Relaxed surfaces of Co4Ga3Ge (Im-3m)

Miller indices refer to the conventional cell with roughly a = 5.7 Å. A slab's termination, or an adsorbate's site, needn't be the most stable one. Unless it was free, the lattice is the bulk crystal's, which may come from another functional.

A (110) slab with H added as an adsorbate (Co48Ga36Ge12H), relaxed in RPBE with the first 48 atoms held:
97
Lattice="5.8877 8.222 0 -5.8877 8.222 0 0 0 24.2941" pbc="T T F"
Ga 0 4.02 5.597
Ga -2.944 8.131 5.597
Ge 0 8.134 5.612
Ga 2.944 8.131 5.597
Ge -2.944 12.245 5.612
Ga 0 12.242 5.597
Ge 2.944 12.245 5.612
Ge 0 16.356 5.612
Co -1.468 6.076 5.845
Co 1.468 6.076 5.845
Co -4.412 10.187 5.845
Co -1.476 10.187 5.845
Co 1.476 10.187 5.845
Co 4.412 10.187 5.845
Co -1.468 14.298 5.845
Co 1.468 14.298 5.845
Ga 0 1.944 7.789
Ga -2.944 6.055 7.789
Ga 0 6.103 7.792
Ga 2.944 6.055 7.789
Ga -2.944 10.214 7.792
Ga 0 10.166 7.789
Ga 2.944 10.214 7.792
Ga 0 14.325 7.792
Co -1.447 4.026 7.891
Co 1.447 4.026 7.891
Co -4.391 8.137 7.891
Co -1.497 8.137 7.891
Co 1.497 8.137 7.891
Co 4.391 8.137 7.891
Co -1.447 12.248 7.891
Co 1.447 12.248 7.891
Ge 0 4.006 9.87
Co -1.472 6.061 9.87
Co 1.472 6.061 9.87
Ge -2.944 8.117 9.87
Ga 0 8.117 9.87
Ge 2.944 8.117 9.87
Co -4.416 10.172 9.87
Co -1.472 10.172 9.87
Co 1.472 10.172 9.87
Co 4.416 10.172 9.87
Ga -2.944 12.228 9.87
Ge 0 12.228 9.87
Ga 2.944 12.228 9.87
Co -1.472 14.283 9.87
Co 1.472 14.283 9.87
Ga 0 16.339 9.87
Ga 0 1.926 11.909
Co -1.465 3.979 11.9
Co 1.465 3.979 11.9
Ga -2.946 6.035 11.915
Ga 0 6.046 11.915
Ga 2.946 6.035 11.915
Co -4.408 8.091 11.899
Co -1.485 8.09 11.903
Co 1.485 8.09 11.903
Co 4.408 8.091 11.899
Ga 0 10.14 11.917
Ga -2.946 10.15 11.915
Ga 2.946 10.15 11.915
Co -1.464 12.201 11.9
Co 1.464 12.201 11.9
Ga 0 14.259 11.909
Co -1.478 6.031 13.899
Co 1.478 6.031 13.899
Co -4.43 10.13 13.903
Co -1.483 10.12 13.9
Co 1.483 10.12 13.9
Co 4.43 10.13 13.903
Co -1.462 14.243 13.901
Co 1.462 14.243 13.901
Ge 0 16.299 13.947
Ga 0 3.991 13.981
Ga -2.964 8.078 14.013
Ge 0 8.081 13.991
Ga 2.964 8.078 14.013
Ge -2.943 12.19 13.968
Ga 0 12.166 13.986
Ge 2.943 12.19 13.968
Co -1.54 3.986 15.88
Co 1.54 3.986 15.88
Co -4.558 8.066 15.922
Co -1.438 8.075 15.902
Co 1.438 8.075 15.902
Co 4.558 8.066 15.922
Co -1.538 12.162 15.884
Co 1.538 12.162 15.884
Ga 0 2.044 16.181
Ga 0 5.981 16.239
Ga 0 10.163 16.241
Ga 0 14.109 16.194
Ga -2.966 6.068 16.259
Ga 2.966 6.068 16.259
Ga -2.965 10.076 16.256
Ga 2.965 10.076 16.256
H 0 16.413 16.97

A (110) slab with H added as an adsorbate (Co48Ga36Ge12H, net moment 0.1 μB), relaxed in RPBE with the first 48 atoms held:
97
Lattice="5.8877 8.222 0 -5.8877 8.222 0 0 0 24.2941" pbc="T T F"
Ga 0 4.02 5.597
Ga -2.944 8.131 5.597
Ge 0 8.134 5.612
Ga 2.944 8.131 5.597
Ge -2.944 12.245 5.612
Ga 0 12.242 5.597
Ge 2.944 12.245 5.612
Ge 0 16.356 5.612
Co -1.468 6.076 5.845
Co 1.468 6.076 5.845
Co -4.412 10.187 5.845
Co -1.476 10.187 5.845
Co 1.476 10.187 5.845
Co 4.412 10.187 5.845
Co -1.468 14.298 5.845
Co 1.468 14.298 5.845
Ga 0 1.944 7.789
Ga -2.944 6.055 7.789
Ga 0 6.103 7.792
Ga 2.944 6.055 7.789
Ga -2.944 10.214 7.792
Ga 0 10.166 7.789
Ga 2.944 10.214 7.792
Ga 0 14.325 7.792
Co -1.447 4.026 7.891
Co 1.447 4.026 7.891
Co -4.391 8.137 7.891
Co -1.497 8.137 7.891
Co 1.497 8.137 7.891
Co 4.391 8.137 7.891
Co -1.447 12.248 7.891
Co 1.447 12.248 7.891
Ge 0 4.006 9.87
Co -1.472 6.061 9.87
Co 1.472 6.061 9.87
Ge -2.944 8.117 9.87
Ga 0 8.117 9.87
Ge 2.944 8.117 9.87
Co -4.416 10.172 9.87
Co -1.472 10.172 9.87
Co 1.472 10.172 9.87
Co 4.416 10.172 9.87
Ga -2.944 12.228 9.87
Ge 0 12.228 9.87
Ga 2.944 12.228 9.87
Co -1.472 14.283 9.87
Co 1.472 14.283 9.87
Ga 0 16.339 9.87
Ga 0.001 1.927 11.915
Co -1.459 3.981 11.889
Co 1.467 3.982 11.901
Ga -2.946 6.031 11.914
Ga 0.001 6.04 11.916
Ga 2.945 6.039 11.913
Co -4.409 8.092 11.899
Co -1.479 8.081 11.905
Co 1.48 8.092 11.899
Co 4.409 8.103 11.903
Ga -0.001 10.144 11.913
Ga -2.943 10.15 11.913
Ga 2.942 10.157 11.912
Co -1.464 12.203 11.894
Co 1.463 12.203 11.903
Ga -0.001 14.267 11.913
Co -1.48 5.984 13.904
Co 1.472 6.022 13.901
Co -4.414 10.133 13.899
Co -1.473 10.124 13.896
Co 1.472 10.135 13.9
Co 4.406 10.173 13.9
Co 1.47 14.24 13.901
Co -1.471 14.252 13.894
Ga 0.014 3.968 13.996
Ga -2.945 8.073 13.987
Ge 0.001 8.076 13.976
Ga 2.944 8.084 13.988
Ge -2.93 12.192 13.97
Ga -0.013 12.189 13.984
Ge 2.926 12.192 13.989
Ge 0 16.308 13.975
Co -1.51 3.962 15.945
Co 1.559 3.965 15.881
Co -4.467 8.076 15.891
Co -1.421 8.07 15.875
Co 1.422 8.079 15.891
Co 4.467 8.083 15.875
Co -1.522 12.188 15.89
Co 1.478 12.186 15.887
Ga -0.006 1.949 16.233
Ga -0.005 5.979 16.229
Ga -2.939 6.063 16.219
Ga 2.958 6.069 16.249
Ga -2.93 10.081 16.249
Ga 2.951 10.086 16.223
Ga -0.02 10.165 16.253
Ga -0.018 14.206 16.253
H -1.526 3.984 17.448

A (110) slab with H added as an adsorbate (Co48Ga36Ge12H, net moment 0.1 μB), relaxed in RPBE with the first 48 atoms held:
97
Lattice="5.8877 8.222 0 -5.8877 8.222 0 0 0 24.2941" pbc="T T F"
Ga 0 1.915 5.537
Ga 0 5.937 5.536
Ga -2.944 6.026 5.537
Ga 2.944 6.026 5.537
Ga -2.944 10.048 5.536
Ga 2.944 10.048 5.536
Ga 0 10.137 5.537
Ga 0 14.159 5.536
Co -1.524 3.929 5.892
Co 1.524 3.929 5.892
Co -4.468 8.04 5.892
Co -1.42 8.04 5.892
Co 1.42 8.04 5.892
Co 4.468 8.04 5.892
Co -1.524 12.151 5.892
Co 1.524 12.151 5.892
Ga 0 3.934 7.79
Ga -2.944 8.045 7.79
Ge 0 8.048 7.803
Ga 2.944 8.045 7.79
Ge -2.944 12.159 7.803
Ga 0 12.156 7.79
Ge 2.944 12.159 7.803
Ge 0 16.27 7.803
Co -1.471 5.988 7.881
Co 1.471 5.988 7.881
Co -4.414 10.099 7.881
Co -1.473 10.099 7.881
Co 1.473 10.099 7.881
Co 4.414 10.099 7.881
Co -1.471 14.21 7.881
Co 1.471 14.21 7.881
Ga 0 1.898 9.87
Co -1.472 3.953 9.87
Co 1.472 3.953 9.87
Ga -2.944 6.009 9.87
Ga 0 6.009 9.87
Ga 2.944 6.009 9.87
Co -4.416 8.064 9.87
Co -1.472 8.064 9.87
Co 1.472 8.064 9.87
Co 4.416 8.064 9.87
Ga -2.944 10.12 9.87
Ga 0 10.12 9.87
Ga 2.944 10.12 9.87
Co -1.472 12.175 9.87
Co 1.472 12.175 9.87
Ga 0 14.231 9.87
Ge 0 3.987 11.918
Co -1.475 6.041 11.91
Co 1.475 6.041 11.91
Ge -2.945 8.09 11.913
Ga 0 8.087 11.92
Ge 2.945 8.09 11.913
Co -1.473 10.149 11.901
Co 1.473 10.149 11.901
Co -4.418 10.153 11.905
Co 4.418 10.153 11.905
Ga -2.943 12.206 11.915
Ge 0 12.2 11.904
Ga 2.943 12.206 11.915
Co -1.478 14.264 11.899
Co 1.478 14.264 11.899
Ga 0 16.318 11.911
Co -1.459 4.019 13.897
Co 1.459 4.019 13.897
Co -4.398 8.116 13.896
Co -1.511 8.103 13.896
Co 1.511 8.103 13.896
Co 4.398 8.116 13.896
Co -1.433 12.221 13.891
Co 1.433 12.221 13.891
Ga 0 1.949 13.992
Ga -2.971 6.031 14.022
Ga 2.971 6.031 14.022
Ga 0 6.083 14.005
Ga 0 10.111 13.981
Ga -2.944 10.194 13.981
Ga 2.944 10.194 13.981
Ga 0 14.304 13.953
Co -1.496 10.139 15.928
Co 1.496 10.139 15.928
Co -4.39 10.203 15.935
Co 4.39 10.203 15.935
Co -1.486 6.055 15.955
Co 1.486 6.055 15.955
Co -1.348 14.317 15.974
Co 1.348 14.317 15.974
Ge 0 -0.001 16.114
Ga 0 12.111 16.098
Ga 0 4.013 16.182
Ga -2.967 8.107 16.207
Ge 0 8.107 16.174
Ga 2.967 8.107 16.207
Ge -2.918 12.24 16.184
Ge 2.918 12.24 16.184
H 0 13.897 16.969

A (110) slab with Cl added as an adsorbate (ClCo48Ga36Ge12, net moment 0.4 μB), relaxed in RPBE with the first 48 atoms held:
97
Lattice="5.8877 8.222 0 -5.8877 8.222 0 0 0 24.2941" pbc="T T F"
Ga 0 4.02 5.597
Ga -2.944 8.131 5.597
Ge 0 8.134 5.612
Ga 2.944 8.131 5.597
Ge -2.944 12.245 5.612
Ga 0 12.242 5.597
Ge 2.944 12.245 5.612
Ge 0 16.356 5.612
Co -1.468 6.076 5.845
Co 1.468 6.076 5.845
Co -4.412 10.187 5.845
Co -1.476 10.187 5.845
Co 1.476 10.187 5.845
Co 4.412 10.187 5.845
Co -1.468 14.298 5.845
Co 1.468 14.298 5.845
Ga 0 1.944 7.789
Ga -2.944 6.055 7.789
Ga 0 6.103 7.792
Ga 2.944 6.055 7.789
Ga -2.944 10.214 7.792
Ga 0 10.166 7.789
Ga 2.944 10.214 7.792
Ga 0 14.325 7.792
Co -1.447 4.026 7.891
Co 1.447 4.026 7.891
Co -4.391 8.137 7.891
Co -1.497 8.137 7.891
Co 1.497 8.137 7.891
Co 4.391 8.137 7.891
Co -1.447 12.248 7.891
Co 1.447 12.248 7.891
Ge 0 4.006 9.87
Co -1.472 6.061 9.87
Co 1.472 6.061 9.87
Ge -2.944 8.117 9.87
Ga 0 8.117 9.87
Ge 2.944 8.117 9.87
Co -4.416 10.172 9.87
Co -1.472 10.172 9.87
Co 1.472 10.172 9.87
Co 4.416 10.172 9.87
Ga -2.944 12.228 9.87
Ge 0 12.228 9.87
Ga 2.944 12.228 9.87
Co -1.472 14.283 9.87
Co 1.472 14.283 9.87
Ga 0 16.339 9.87
Ga 0 1.914 11.911
Co -1.464 3.983 11.896
Co 1.464 3.983 11.896
Ga -2.937 6.037 11.918
Ga 0 6.041 11.913
Ga 2.937 6.037 11.918
Co -4.397 8.088 11.904
Co -1.477 8.087 11.908
Co 1.477 8.087 11.908
Co 4.397 8.088 11.904
Ga -2.94 10.145 11.914
Ga 0 10.143 11.915
Ga 2.94 10.145 11.914
Co -1.466 12.196 11.9
Co 1.466 12.196 11.9
Ga 0 14.266 11.91
Co -1.447 6.026 13.923
Co 1.447 6.026 13.923
Co -4.403 10.116 13.896
Co -1.464 10.107 13.911
Co 1.464 10.107 13.911
Co 4.403 10.116 13.896
Ge -2.942 12.183 13.948
Ge 2.942 12.183 13.948
Co -1.483 14.249 13.892
Co 1.483 14.249 13.892
Ga 0 3.922 13.965
Ga -2.928 8.072 14.036
Ge 0 8.076 13.982
Ga 2.928 8.072 14.036
Ga 0 12.21 13.975
Ge 0 16.297 13.969
Co -1.551 3.931 15.86
Co 1.551 3.931 15.86
Co -4.497 8.068 15.898
Co 4.497 8.068 15.898
Co -1.549 12.221 15.869
Co 1.549 12.221 15.869
Co -1.354 8.135 15.962
Co 1.354 8.135 15.962
Ga 0 5.802 16.146
Ga 0 10.318 16.127
Ga 0 1.947 16.25
Ga -2.942 6.07 16.213
Ga 2.942 6.07 16.213
Ga -2.952 10.087 16.25
Ga 2.952 10.087 16.25
Ga 0 14.195 16.252
Cl 0 7.715 17.924

A (110) slab with Cl added as an adsorbate (ClCo48Ga36Ge12, net moment 0.7 μB), relaxed in RPBE with the first 48 atoms held:
97
Lattice="5.8877 8.222 0 -5.8877 8.222 0 0 0 24.2941" pbc="T T F"
Ga 0 4.02 5.597
Ga -2.944 8.131 5.597
Ge 0 8.134 5.612
Ga 2.944 8.131 5.597
Ge -2.944 12.245 5.612
Ga 0 12.242 5.597
Ge 2.944 12.245 5.612
Ge 0 16.356 5.612
Co -1.468 6.076 5.845
Co 1.468 6.076 5.845
Co -4.412 10.187 5.845
Co -1.476 10.187 5.845
Co 1.476 10.187 5.845
Co 4.412 10.187 5.845
Co -1.468 14.298 5.845
Co 1.468 14.298 5.845
Ga 0 1.944 7.789
Ga -2.944 6.055 7.789
Ga 0 6.103 7.792
Ga 2.944 6.055 7.789
Ga -2.944 10.214 7.792
Ga 0 10.166 7.789
Ga 2.944 10.214 7.792
Ga 0 14.325 7.792
Co -1.447 4.026 7.891
Co 1.447 4.026 7.891
Co -4.391 8.137 7.891
Co -1.497 8.137 7.891
Co 1.497 8.137 7.891
Co 4.391 8.137 7.891
Co -1.447 12.248 7.891
Co 1.447 12.248 7.891
Ge 0 4.006 9.87
Co -1.472 6.061 9.87
Co 1.472 6.061 9.87
Ge -2.944 8.117 9.87
Ga 0 8.117 9.87
Ge 2.944 8.117 9.87
Co -4.416 10.172 9.87
Co -1.472 10.172 9.87
Co 1.472 10.172 9.87
Co 4.416 10.172 9.87
Ga -2.944 12.228 9.87
Ge 0 12.228 9.87
Ga 2.944 12.228 9.87
Co -1.472 14.283 9.87
Co 1.472 14.283 9.87
Ga 0 16.339 9.87
Ga 0 1.925 11.916
Co -1.465 3.98 11.9
Co 1.465 3.98 11.9
Ga -2.943 6.028 11.913
Ga 0 6.041 11.918
Ga 2.943 6.028 11.913
Co -4.412 8.096 11.897
Co -1.476 8.087 11.9
Co 1.476 8.087 11.9
Co 4.412 8.096 11.897
Ga -2.948 10.158 11.915
Ga 0 10.151 11.911
Ga 2.948 10.158 11.915
Co -1.469 12.201 11.9
Co 1.469 12.201 11.9
Ga 0 14.255 11.913
Co -1.472 6 13.91
Co 1.472 6 13.91
Co -4.425 10.14 13.916
Co -1.488 10.147 13.893
Co 1.488 10.147 13.893
Co 4.425 10.14 13.916
Co -1.486 14.224 13.898
Co 1.486 14.224 13.898
Ga 0 3.964 13.98
Ga -2.943 8.074 13.959
Ge 0 8.111 13.968
Ga 2.943 8.074 13.959
Ge -2.963 12.189 14.039
Ga 0 12.187 13.984
Ge 2.963 12.189 14.039
Ge 0 16.255 13.961
Co -4.428 8.04 15.861
Co 4.428 8.04 15.861
Co -1.459 8.118 15.865
Co 1.459 8.118 15.865
Co -1.483 12.184 15.907
Co 1.483 12.184 15.907
Co -1.421 4.009 15.96
Co 1.421 4.009 15.96
Ga 0 1.774 16.144
Ga 0 6.139 16.124
Ga -2.951 10.105 16.222
Ga 2.951 10.105 16.222
Ga -2.943 6.054 16.252
Ga 2.943 6.054 16.252
Ga 0 10.165 16.254
Ga 0 14.208 16.258
Cl 0 3.67 17.935

A (110) slab with Cl added as an adsorbate (ClCo48Ga36Ge12, net moment 0.4 μB), relaxed in RPBE with the first 48 atoms held:
97
Lattice="5.8877 8.222 0 -5.8877 8.222 0 0 0 24.2941" pbc="T T F"
Ga 0 1.915 5.537
Ga 0 5.937 5.536
Ga -2.944 6.026 5.537
Ga 2.944 6.026 5.537
Ga -2.944 10.048 5.536
Ga 2.944 10.048 5.536
Ga 0 10.137 5.537
Ga 0 14.159 5.536
Co -1.524 3.929 5.892
Co 1.524 3.929 5.892
Co -4.468 8.04 5.892
Co -1.42 8.04 5.892
Co 1.42 8.04 5.892
Co 4.468 8.04 5.892
Co -1.524 12.151 5.892
Co 1.524 12.151 5.892
Ga 0 3.934 7.79
Ga -2.944 8.045 7.79
Ge 0 8.048 7.803
Ga 2.944 8.045 7.79
Ge -2.944 12.159 7.803
Ga 0 12.156 7.79
Ge 2.944 12.159 7.803
Ge 0 16.27 7.803
Co -1.471 5.988 7.881
Co 1.471 5.988 7.881
Co -4.414 10.099 7.881
Co -1.473 10.099 7.881
Co 1.473 10.099 7.881
Co 4.414 10.099 7.881
Co -1.471 14.21 7.881
Co 1.471 14.21 7.881
Ga 0 1.898 9.87
Co -1.472 3.953 9.87
Co 1.472 3.953 9.87
Ga -2.944 6.009 9.87
Ga 0 6.009 9.87
Ga 2.944 6.009 9.87
Co -4.416 8.064 9.87
Co -1.472 8.064 9.87
Co 1.472 8.064 9.87
Co 4.416 8.064 9.87
Ga -2.944 10.12 9.87
Ga 0 10.12 9.87
Ga 2.944 10.12 9.87
Co -1.472 12.175 9.87
Co 1.472 12.175 9.87
Ga 0 14.231 9.87
Ge 0.002 3.974 11.907
Co -1.475 6.042 11.899
Co 1.471 6.031 11.903
Ge -2.944 8.091 11.912
Ga -0.005 8.094 11.916
Ge 2.944 8.097 11.907
Co -4.415 10.148 11.911
Co -1.473 10.148 11.911
Co 1.462 10.149 11.906
Co 4.425 10.149 11.906
Ga -2.944 12.2 11.915
Ge -0.002 12.196 11.907
Ga 2.944 12.195 11.913
Co -1.471 14.253 11.903
Co 1.475 14.264 11.899
Ga 0.005 16.316 11.916
Co -1.426 3.994 13.883
Co 1.454 3.985 13.904
Co -4.376 8.113 13.914
Co -1.511 8.113 13.914
Co 1.486 8.127 13.885
Co 4.402 8.127 13.885
Co -1.454 12.207 13.904
Co 1.426 12.216 13.883
Ga 0.016 1.919 14.035
Ga -2.944 5.985 13.969
Ga 0.005 6.076 13.964
Ga 2.944 6.063 13.974
Ga -0.016 10.141 14.035
Ga -2.944 10.181 13.989
Ga 2.944 10.197 13.98
Ga -0.005 14.298 13.964
Co -1.435 6.025 15.909
Co 1.443 6.093 15.918
Co 1.511 10.165 15.943
Co 4.377 10.165 15.943
Co 1.435 14.247 15.909
Co -1.443 14.315 15.918
Ge 2.944 4.155 16.046
Co -4.337 10.276 16.005
Co -1.551 10.276 16.005
Ga -2.944 7.951 16.068
Ge 0.017 8.129 16.142
Ge -0.017 16.351 16.142
Ga -0.01 4.005 16.215
Ga 2.944 8.112 16.198
Ga 0.01 12.227 16.215
Ge 2.944 12.233 16.191
Cl -2.944 9.674 17.922
